Relaxed structures: TiVInC

One point defect at a time was put into TiVInC: C vacancy (next to 6 V); Ti vacancy; V vacancy. The perfect cell has 32 atoms. Its lattice was held, and the atoms relaxed.

TiVInC (P-3m1), relaxed in r2SCAN+D3(BJ):
{"group": "P-3m1", "cell": {"a": 3.056, "c": 13.723}, "sites": [["C", "1a", 0, 0, 0], ["C", "1b", 0, 0, 0.5], ["In", "2d", "1/3", "2/3", 0.7422], ["Ti", "2d", "1/3", "2/3", 0.0823], ["V", "2d", "1/3", "2/3", 0.4258]]}

A neutral C vacancy (next to 6 V) in TiVInC (P-3m1), 32-atom cell, relaxed in r2SCAN:
{"group": "P-3m1", "cell": {"a": 6.158, "c": 13.769}, "sites": [["C", "1a", 0, 0, 0], ["C", "3e", 0, 0.5, 0], ["C", "3f", 0, 0.5, 0.5], ["In", "2d", "1/3", "2/3", 0.7372], ["In", "6i", 0.167, 0.334, 0.2587], ["Ti", "2d", "1/3", "2/3", 0.0816], ["Ti", "6i", 0.1669, 0.3338, 0.918], ["V", "2d", "1/3", "2/3", 0.431], ["V", "6i", 0.1592, 0.3185, 0.5683]]}

A neutral C vacancy (next to 6 V) in TiVInC (P-3m1), 32-atom cell, relaxed in PBEsol:
{"group": "P-3m1", "cell": {"a": 6.098, "c": 13.711}, "sites": [["C", "1a", 0, 0, 0], ["C", "3e", 0, 0.5, 0], ["C", "3f", 0, 0.5, 0.5], ["In", "2d", "1/3", "2/3", 0.7375], ["In", "6i", 0.1668, 0.3336, 0.2583], ["Ti", "2d", "1/3", "2/3", 0.0817], ["Ti", "6i", 0.1669, 0.3338, 0.9179], ["V", "2d", "1/3", "2/3", 0.43], ["V", "6i", 0.1611, 0.3223, 0.5699]]}

A neutral C vacancy (next to 6 V) in TiVInC (P-3m1), 32-atom cell, relaxed in r2SCAN+D3(BJ):
{"group": "P-3m1", "cell": {"a": 6.112, "c": 13.723}, "sites": [["C", "1a", 0, 0, 0], ["C", "3e", 0, 0.5, 0], ["C", "3f", 0, 0.5, 0.5], ["In", "2d", "1/3", "2/3", 0.7371], ["In", "6i", 0.1671, 0.3341, 0.2586], ["Ti", "2d", "1/3", "2/3", 0.0821], ["Ti", "6i", 0.1669, 0.3338, 0.9176], ["V", "2d", "1/3", "2/3", 0.4304], ["V", "6i", 0.1589, 0.3178, 0.569]]}

A neutral Ti vacancy in TiVInC (P-3m1), 32-atom cell, relaxed in r2SCAN:
{"group": "P3m1", "cell": {"a": 6.158, "c": 13.769}, "sites": [["C", "1c", "2/3", "1/3", 0.0026], ["C", "1c", "2/3", "1/3", 0.5008], ["C", "3d", 0.1666, 0.3332, 0.5006], ["C", "3d", 0.1733, 0.3466, 0.9963], ["In", "1a", 0, 0, 0.7435], ["In", "1b", "1/3", "2/3", 0.2584], ["In", "3d", 0.329, 0.1645, 0.2555], ["In", "3d", 0.5014, 0.0028, 0.7421], ["Ti", "1b", "1/3", "2/3", 0.9133], ["Ti", "3d", 0.0058, 0.5029, 0.0807], ["Ti", "3d", 0.3243, 0.1621, 0.9223], ["V", "1a", 0, 0, 0.4287], ["V", "1b", "1/3", "2/3", 0.5734], ["V", "3d", 0.0004, 0.5002, 0.4286], ["V", "3d", 0.3334, 0.1667, 0.573]]}

A neutral Ti vacancy in TiVInC (P-3m1), 32-atom cell, relaxed in PBEsol:
{"group": "P3m1", "cell": {"a": 6.098, "c": 13.711}, "sites": [["C", "1c", "2/3", "1/3", 0.0023], ["C", "1c", "2/3", "1/3", 0.5005], ["C", "3d", 0.1667, 0.3333, 0.5006], ["C", "3d", 0.1722, 0.3445, 0.997], ["In", "1a", 0, 0, 0.7438], ["In", "1b", "1/3", "2/3", 0.2579], ["In", "3d", 0.329, 0.1645, 0.2551], ["In", "3d", 0.5012, 0.0023, 0.7426], ["Ti", "1b", "1/3", "2/3", 0.9138], ["Ti", "3d", 0.0052, 0.5026, 0.0808], ["Ti", "3d", 0.3251, 0.1626, 0.9218], ["V", "1a", 0, 0, 0.4279], ["V", "1b", "1/3", "2/3", 0.5741], ["V", "3d", 0.0006, 0.5003, 0.4276], ["V", "3d", 0.3336, 0.1668, 0.5737]]}

A neutral Ti vacancy in TiVInC (P-3m1), 32-atom cell, relaxed in r2SCAN+D3(BJ):
{"group": "P3m1", "cell": {"a": 6.112, "c": 13.723}, "sites": [["C", "1c", "2/3", "1/3", 0.0026], ["C", "1c", "2/3", "1/3", 0.5008], ["C", "3d", 0.1666, 0.3333, 0.5005], ["C", "3d", 0.1728, 0.3455, 0.9966], ["In", "1a", 0, 0, 0.7437], ["In", "1b", "1/3", "2/3", 0.2584], ["In", "3d", 0.3287, 0.1643, 0.2552], ["In", "3d", 0.5013, 0.0026, 0.7423], ["Ti", "1b", "1/3", "2/3", 0.9134], ["Ti", "3d", 0.0054, 0.5027, 0.0813], ["Ti", "3d", 0.3247, 0.1624, 0.9217], ["V", "1a", 0, 0, 0.4278], ["V", "1b", "1/3", "2/3", 0.5741], ["V", "3d", 0.0002, 0.5001, 0.4277], ["V", "3d", 0.3333, 0.1667, 0.5737]]}

A neutral V vacancy in TiVInC (P-3m1), 32-atom cell, spin-polarized, relaxed in r2SCAN:
{"group": "P3m1", "cell": {"a": 6.158, "c": 13.769}, "sites": [["C", "1c", "2/3", "1/3", 0.4977], ["C", "1c", "2/3", "1/3", 0.9996], ["C", "3d", 0.1668, 0.3336, 0.0002], ["C", "3d", 0.1719, 0.3437, 0.5002], ["In", "1a", 0, 0, 0.7409], ["In", "1b", "1/3", "2/3", 0.2602], ["In", "3d", 0.3308, 0.1654, 0.2612], ["In", "3d", 0.5014, 0.0027, 0.7411], ["Ti", "1a", 0, 0, 0.0824], ["Ti", "1b", "1/3", "2/3", 0.9177], ["Ti", "3d", 0.3334, 0.1667, 0.9182], ["Ti", "3d", 0.5002, 0.0004, 0.0817], ["V", "1b", "1/3", "2/3", 0.5788], ["V", "3d", 0.0032, 0.5016, 0.4287], ["V", "3d", 0.3191, 0.1595, 0.5676]]}

A neutral V vacancy in TiVInC (P-3m1), 32-atom cell, spin-polarized, relaxed in PBEsol:
{"group": "P3m1", "cell": {"a": 6.098, "c": 13.711}, "sites": [["C", "1a", 0, 0, 0.4977], ["C", "1a", 0, 0, 0.9997], ["C", "3d", 0.5001, 0.0002, 0.0002], ["C", "3d", 0.5036, 0.0073, 0.4995], ["In", "1b", "1/3", "2/3", 0.7409], ["In", "1c", "2/3", "1/3", 0.26], ["In", "3d", 0.1679, 0.3357, 0.2614], ["In", "3d", 0.3315, 0.1657, 0.7412], ["Ti", "1b", "1/3", "2/3", 0.0824], ["Ti", "1c", "2/3", "1/3", 0.9176], ["Ti", "3d", 0.1666, 0.3331, 0.9181], ["Ti", "3d", 0.3331, 0.1666, 0.0819], ["V", "1c", "2/3", "1/3", 0.5781], ["V", "3d", 0.1723, 0.3445, 0.5684], ["V", "3d", 0.3368, 0.1684, 0.4285]]}

A neutral V vacancy in TiVInC (P-3m1), 32-atom cell, spin-polarized, relaxed in r2SCAN+D3(BJ):
{"group": "P3m1", "cell": {"a": 6.112, "c": 13.723}, "sites": [["C", "1c", "2/3", "1/3", 0.4977], ["C", "1c", "2/3", "1/3", 0.9996], ["C", "3d", 0.1668, 0.3336, 0.0002], ["C", "3d", 0.1712, 0.3425, 0.4998], ["In", "1a", 0, 0, 0.7411], ["In", "1b", "1/3", "2/3", 0.2599], ["In", "3d", 0.3305, 0.1652, 0.2613], ["In", "3d", 0.5013, 0.0026, 0.7412], ["Ti", "1a", 0, 0, 0.0828], ["Ti", "1b", "1/3", "2/3", 0.9172], ["Ti", "3d", 0.3334, 0.1667, 0.9178], ["Ti", "3d", 0.5002, 0.0004, 0.0822], ["V", "1b", "1/3", "2/3", 0.579], ["V", "3d", 0.0032, 0.5016, 0.428], ["V", "3d", 0.3199, 0.1599, 0.5684]]}
